Relaxed point defects in Ca2Ba8V6O25 (P3)

Each is one defect in a periodic cell, named by the atoms that it adds and removes. Nearby atoms may have rearranged, and its site needn't be the most stable one. Unless it was free, the lattice is the bulk crystal's, which may come from another functional.

One interstitial O atom (Ba16Ca4O51V12), relaxed in r2SCAN with the lattice free:
83
Lattice="5.1168 8.8898 0.0134 5.1418 -8.9042 0.0337 -0.0942 17.8112 -15.125" pbc="T T T"
O 7.421 18.306 -14.757
O 1.577 19.876 -14.725
O 5.959 24.154 -14.721
O 4.734 18.92 -14.056
O 6.679 21.467 -14.063
O 3.566 21.849 -14.108
V 1.677 14.246 -13.663
V 6.151 18.031 -13.664
V 7.207 12.219 -13.649
O 5.905 16.334 -13.551
Ba 3.87 11.183 -13.468
O 5.937 13.363 -13.548
O 3.296 14.785 -13.522
Ba 8.744 15.664 -13.466
Ba 2.233 17.669 -13.304
O 4.768 8.914 -12.298
O 7.464 11.427 -12.152
O 0.841 14.44 -12.185
O 6.718 18.672 -12.181
Ba 5.02 20.756 -11.803
Ba 5.094 14.836 -11.396
O 4.155 12.267 -11.048
O 7.785 15.268 -11.032
O 3.405 16.917 -11.042
O 5.378 8.884 -10.938
Ba 2.743 9.04 -9.891
O 4.204 4.441 -9.655
Ba 6.267 6.607 -9.714
Ba 6.514 11.026 -9.703
O 1.699 11.913 -9.712
O 9.354 10.357 -9.642
V 3.322 12.443 -9.563
V 3.949 17.567 -9.552
V 8.055 14.48 -9.531
O 6.556 13.756 -9.102
O 3.441 14.109 -9.142
O 5.358 16.672 -9.142
O 3.445 6.842 -8.519
O 7.792 8.414 -8.455
O 4.149 11.399 -8.512
Ca 5.127 2.946 -8.028
Ca 5.097 14.857 -7.592
O 2.402 9.363 -7.211
O 6.068 6.364 -7.082
O 6.794 10.981 -7.073
O 4.852 1.146 -6.491
O 6.811 3.662 -6.496
O 3.664 4.079 -6.517
V 2.169 3.366 -6.072
V 1.11 9.134 -6.136
V 6.919 5.315 -6.049
O 0.823 7.453 -5.986
O 5.992 13.368 -5.964
O 8.521 5.901 -5.93
Ba 3.804 6.933 -5.818
Ba 7.447 8.748 -5.771
Ba 4.041 10.999 -5.834
O 6.83 0.859 -4.612
O 2.438 2.596 -4.562
O 6.102 5.465 -4.55
O 5.074 8.893 -4.419
Ba 5.111 2.951 -4.254
Ba 5.114 -2.959 -3.847
O 9.283 3.388 -3.482
O 2.656 6.334 -3.522
O 3.339 -0.878 -3.431
Ba 7.771 0.125 -2.279
Ba 1.356 2.105 -2.256
Ba 6.24 6.658 -2.224
O 4.215 1.448 -2.102
O 6.842 2.941 -2.122
O 4.234 4.444 -2.117
V 3.938 -0.238 -1.959
V 8.445 3.53 -2.002
V 2.941 5.559 -2.027
O 3.416 -3.701 -1.563
O 5.359 -1.141 -1.586
O 6.592 -4.077 -1.539
O 9.302 2.474 -0.978
O 3.443 6.845 -1.026
O 2.655 -0.485 -0.88
Ca 5.114 2.918 -0.481
Ca 5.102 -2.951 -0.031
